Relaxed surfaces of Ti9Ta11C16Ge6Sn2 (R-3m)

Miller indices refer to the conventional cell with roughly a = 6.2 Å, c = 49.8 Å. A slab's termination, or an adsorbate's site, needn't be the most stable one. Unless it was free, the lattice is the bulk crystal's, which may come from another functional.

A (0001) slab with F added as an adsorbate (C16FGe6Sn2Ta11Ti9), relaxed in r2SCAN with the first 24 atoms held:
45
Lattice="6.2758 0 0 -3.1379 5.435 0 0 0 29.0305" pbc="T T F"
Sn 0 3.623 5.63
Ge 1.363 0.787 6.119
Ge 4.913 0.787 6.119
Ge 3.138 3.861 6.119
Ti 3.138 1.812 8.218
Ti 0 1.809 8.303
Ti -1.571 4.53 8.303
Ti 1.571 4.53 8.303
C 0 0 9.392
C 3.138 0.012 9.362
C 1.579 2.712 9.362
C 4.697 2.712 9.362
Ta 1.573 0.908 10.689
Ta 4.703 0.908 10.689
Ta 0 3.623 10.682
Ta 3.138 3.619 10.689
C 0 1.803 11.999
C 3.138 1.812 11.994
C -1.576 4.533 11.999
C 1.576 4.533 11.999
Ti 0 0 13.265
Ta 3.138 0 13.265
Ta -1.569 2.718 13.265
Ta 1.569 2.718 13.265
C 1.563 0.902 14.535
C 4.713 0.902 14.535
C 0 3.623 14.54
C 3.138 3.63 14.535
Ta 0 1.814 15.841
Ta -1.567 4.528 15.841
Ta 1.568 4.528 15.842
Ta 3.138 1.812 15.861
C 6.275 0 17.124
C -1.563 2.721 17.174
C 1.564 2.72 17.174
C 0 5.43 17.174
Ti 1.535 0.886 18.231
Ti 4.74 0.888 18.236
Ti 3.139 3.661 18.236
Ti 0.001 3.624 18.298
Ge -0.002 1.639 20.473
Sn 3.112 1.796 20.475
Ge -1.719 4.614 20.473
Ge 1.744 4.63 20.485
F 3.158 1.823 22.382
